Relaxed surfaces of Bi2TiMgO6 (I4mm)

Miller indices refer to the conventional cell with roughly a = 5.3 Å, c = 9.2 Å. A slab's termination, or an adsorbate's site, needn't be the most stable one. Unless it was free, the lattice is the bulk crystal's, which may come from another functional.

A (110) slab (6 Bi, 3 Mg, 18 O and 3 Ti atoms), relaxed in r2SCAN+rVV10 with the first 14 atoms held:
30
Lattice="5.9202 0 0 -1.1512 5.8072 0 0 0 25.9829" pbc="T T F"
O 4.89 0.846 11.107
Bi 1.204 1.443 11.113
O 1.354 3.75 11.119
Bi 3.588 4.346 11.113
Ti 4.528 1.143 12.991
O 0.166 2.302 12.991
O 3.152 2.273 12.991
Mg 0.795 4.209 12.991
O 2.543 5.197 12.991
O -0.687 5.426 12.991
O 4.89 0.846 14.876
Bi 1.204 1.443 14.87
O 1.354 3.75 14.864
Bi 3.588 4.346 14.87
O 1.277 3.937 7.352
Bi 3.354 4.055 7.621
O 3.197 2.607 9.054
Ti 0.79 3.992 9.136
O 2.513 5.247 9.203
Mg 4.5 1.229 9.268
O 0.24 2.225 9.274
O -0.689 4.97 9.262
Mg 4.5 1.229 16.715
O 0.24 2.225 16.709
O -0.689 4.97 16.721
Ti 0.79 3.992 16.847
O 2.513 5.247 16.78
O 3.197 2.607 16.929
Bi 3.354 4.055 18.362
O 1.277 3.937 18.631

A (110) slab (10 Bi, 5 Mg, 30 O and 5 Ti atoms), relaxed in r2SCAN+rVV10 with the first 14 atoms held:
50
Lattice="5.9202 0 0 -1.1512 5.8072 0 0 0 33.4973" pbc="T T F"
O 4.89 0.846 14.876
Bi 1.204 1.443 14.87
O 1.354 3.75 14.864
Bi 3.588 4.346 14.87
Mg 4.33 1.306 16.749
O 0.158 2.293 16.749
O 2.849 2.522 16.749
Ti 0.992 4.047 16.749
O -0.383 5.177 16.749
O 2.55 5.206 16.749
O 4.89 0.846 18.622
Bi 1.204 1.443 18.627
O 1.354 3.75 18.633
Bi 3.588 4.346 18.627
O 1.01 3.781 7.323
Bi 3.057 3.569 7.534
O 2.567 5.059 8.923
O 2.894 2.127 9.009
Ti 0.689 4.26 9.113
Mg 4.533 1.013 9.228
O -0.562 5.504 9.272
O -0.14 2.544 9.398
Bi 1.257 1.637 10.741
O 1.381 3.878 10.963
O 4.751 0.761 11.141
Bi 3.727 4.383 11.366
O 0.241 2.199 12.932
Mg 0.832 4.132 12.931
Ti 4.53 1.201 12.986
O 3.249 2.437 13.007
O -0.832 5.11 12.971
O 2.485 5.238 13.058
O 2.485 5.238 20.439
Ti 4.53 1.201 20.512
O 3.249 2.437 20.491
O -0.832 5.11 20.527
O 0.241 2.199 20.565
Mg 0.832 4.132 20.566
Bi 3.727 4.383 22.131
O 4.751 0.761 22.357
O 1.381 3.878 22.534
Bi 1.257 1.637 22.756
O -0.14 2.544 24.099
O -0.562 5.504 24.225
Mg 4.533 1.013 24.269
Ti 0.689 4.26 24.384
O 2.894 2.127 24.489
O 2.567 5.059 24.574
Bi 3.057 3.569 25.964
O 1.01 3.781 26.174

A (100) slab (8 Bi, 4 Mg, 24 O and 4 Ti atoms), relaxed in r2SCAN+rVV10 with the first 16 atoms held:
40
Lattice="5.3135 0 0 0 9.1503 0 0 0 25.335" pbc="T T F"
Bi 0 0.015 11.339
O 2.657 0.601 11.339
Mg 2.657 2.518 11.339
Bi 0 4.59 11.339
O 2.657 5.569 11.339
Ti 2.657 7.349 11.339
O 1.332 3.242 12.663
O 3.981 3.242 12.663
O 1.324 7.817 12.672
O 3.989 7.817 12.672
Bi 2.657 0.015 13.996
O 0 0.994 13.996
Ti 0 2.774 13.996
Bi 2.657 4.59 13.996
O 0 5.176 13.996
Mg 0 7.093 13.996
O 4.424 3.397 7.369
O 3.561 7.319 7.641
Bi 3.274 4.896 8.4
Mg 5.262 7.249 8.692
Bi 2.89 9.043 8.665
O 5.044 0.762 8.752
Ti 5.175 2.589 8.825
O 5.148 5.398 9.078
O 1.254 3.094 9.897
O 1.427 7.797 9.863
O 3.92 3.231 10.007
O 4.065 7.86 10.117
O 1.408 3.285 15.218
O 1.263 7.806 15.328
O 3.911 7.669 15.438
O 4.084 3.222 15.472
O 2.491 0.823 16.257
Ti 2.518 7.164 16.51
Mg 2.605 2.674 16.643
O 2.387 5.337 16.583
Bi 0.233 4.468 16.67
Bi 0.617 0.321 16.935
O 0.904 2.744 17.694
O 1.767 7.973 17.966

A (100) slab (12 Bi, 6 Mg, 36 O and 6 Ti atoms), relaxed in r2SCAN+rVV10 with the first 24 atoms held:
60
Lattice="5.3135 0 0 0 9.1503 0 0 0 30.6485" pbc="T T F"
O 1.332 3.242 12.663
O 3.981 3.242 12.663
O 1.324 7.817 12.672
O 3.989 7.817 12.672
Bi 2.657 0.015 13.996
O 0 0.994 13.996
Ti 0 2.774 13.996
Bi 2.657 4.59 13.996
O 0 5.176 13.996
Mg 0 7.093 13.996
O 1.332 3.242 15.328
O 3.981 3.242 15.328
O 1.324 7.817 15.32
O 3.989 7.817 15.32
Bi 0 0.015 16.653
O 2.657 0.601 16.653
Mg 2.657 2.518 16.653
Bi 0 4.59 16.653
O 2.657 5.569 16.653
Ti 2.657 7.349 16.653
O 1.332 3.242 17.977
O 3.981 3.242 17.977
O 1.324 7.817 17.985
O 3.989 7.817 17.985
O 4.857 3.494 7.216
O 3.798 7.236 7.546
Bi 3.434 4.864 8.041
Bi 2.982 8.913 8.474
O 5.033 0.712 8.57
Ti 5.065 2.529 8.758
Mg 5.305 7.21 8.847
O 5.047 5.356 9.193
O 3.492 3.027 9.494
O 1.575 7.727 9.781
O 4.058 7.951 10.149
O 0.855 2.973 10.172
Mg 2.568 2.627 11.219
Ti 2.55 7.323 11.341
Bi 0.127 4.672 11.425
O 2.424 5.538 11.424
Bi 5.011 0.239 11.499
O 2.925 0.753 11.542
Bi 2.354 4.814 19.149
O 0.269 5.329 19.106
Bi 2.784 0.097 19.223
O 5.081 0.963 19.225
Ti 5.207 2.748 19.307
Mg 5.224 7.202 19.43
O 1.401 3.376 20.499
O 3.512 7.548 20.476
O 4.231 3.152 20.868
O 0.835 7.602 21.155
O 2.39 0.781 21.456
Mg 2.649 2.635 21.801
Ti 2.408 7.104 21.891
O 2.377 5.287 22.079
Bi 0.326 4.337 22.174
Bi 0.777 0.289 22.607
O 1.141 2.661 23.103
O 2.2 8.069 23.433

A (112) slab (8 Bi, 4 Mg, 24 O and 4 Ti atoms), relaxed in r2SCAN+rVV10 with the first 16 atoms held:
40
Lattice="5.9202 0 0 0 7.5144 0 0 0 26.5434" pbc="T T F"
Bi 5.89 1.879 11.334
Bi 5.89 5.636 11.334
Mg 3.097 3.757 11.471
Ti 3.295 0 11.633
O 3.657 1.884 11.93
O 3.657 5.63 11.93
O 5.151 0 13.157
O 2.461 0 13.386
O 2.468 3.757 13.377
O 5.455 3.757 13.407
Bi 3.506 1.879 14.237
Bi 3.506 5.636 14.237
Mg 0.713 0 14.374
Ti 0.91 3.757 14.536
O 1.272 1.873 14.834
O 1.272 5.641 14.834
O 1.218 3.757 7.414
O 3.268 0 7.813
O 4.008 3.757 7.808
Bi 2.333 2.054 8.469
Bi 2.333 5.46 8.469
Mg 5.081 0 8.556
Ti 5.595 3.757 8.564
O 0.073 1.801 8.826
O 0.073 5.713 8.826
O 1.784 3.757 10.059
O 4.939 3.757 10.428
O 1.898 0 10.525
O 4.895 0 10.501
O 3.394 0 15.795
O 2.842 3.757 15.998
O 0.056 3.757 16.255
O 0.213 0 16.375
Bi 1.039 1.809 17.145
Bi 1.039 5.705 17.145
Mg 4.294 3.757 17.227
Ti 4.066 0 17.456
O 4.778 1.794 17.771
O 4.778 5.72 17.771
O 2.463 0 18.25

A (112) slab (12 Bi, 6 Mg, 36 O and 6 Ti atoms), relaxed in r2SCAN+rVV10 with the first 24 atoms held:
60
Lattice="5.9202 0 0 0 7.5144 0 0 0 32.3506" pbc="T T F"
O 5.151 0 13.157
O 2.461 0 13.386
O 2.468 3.757 13.377
O 5.455 3.757 13.407
Bi 3.506 1.879 14.237
Bi 3.506 5.636 14.237
Mg 0.713 0 14.374
Ti 0.91 3.757 14.536
O 1.272 1.873 14.834
O 1.272 5.641 14.834
O 2.767 3.757 16.061
O 0.084 0 16.281
O 3.07 0 16.31
O 0.076 3.757 16.29
Bi 1.122 1.879 17.141
Bi 1.122 5.636 17.141
Mg 4.248 3.757 17.278
Ti 4.446 0 17.44
O 4.808 1.884 17.737
O 4.808 5.63 17.737
O 0.382 0 18.964
O 3.612 0 19.193
O 0.686 3.757 19.214
O 3.619 3.757 19.185
O 1.155 3.757 7.431
O 3.255 0 7.866
O 3.968 3.757 7.852
Bi 2.299 2.082 8.464
Bi 2.299 5.432 8.464
Mg 5.06 0 8.572
Ti 5.556 3.757 8.624
O 0.038 1.803 8.88
O 0.038 5.711 8.88
O 1.886 3.757 10.041
O 4.801 0 10.512
O 4.99 3.757 10.483
O 1.747 0 10.613
Bi 5.825 1.786 11.385
Bi 5.825 5.729 11.385
Mg 3.185 3.757 11.487
Ti 3.177 0 11.641
O 3.643 1.871 11.858
O 3.643 5.643 11.858
Bi 4.664 1.861 20.146
Bi 4.664 5.654 20.146
Mg 1.865 0 20.224
Ti 2.079 3.757 20.342
O 2.43 1.869 20.717
O 2.43 5.645 20.717
O 4.531 0 21.654
O 4.034 3.757 21.82
O 1.225 3.757 22.102
O 1.358 0 22.238
Bi 2.18 1.821 22.994
Bi 2.18 5.693 22.994
Mg 5.459 3.757 23.076
Ti 5.219 0 23.325
O 0.006 1.801 23.62
O 0.006 5.713 23.62
O 3.639 0 24.124
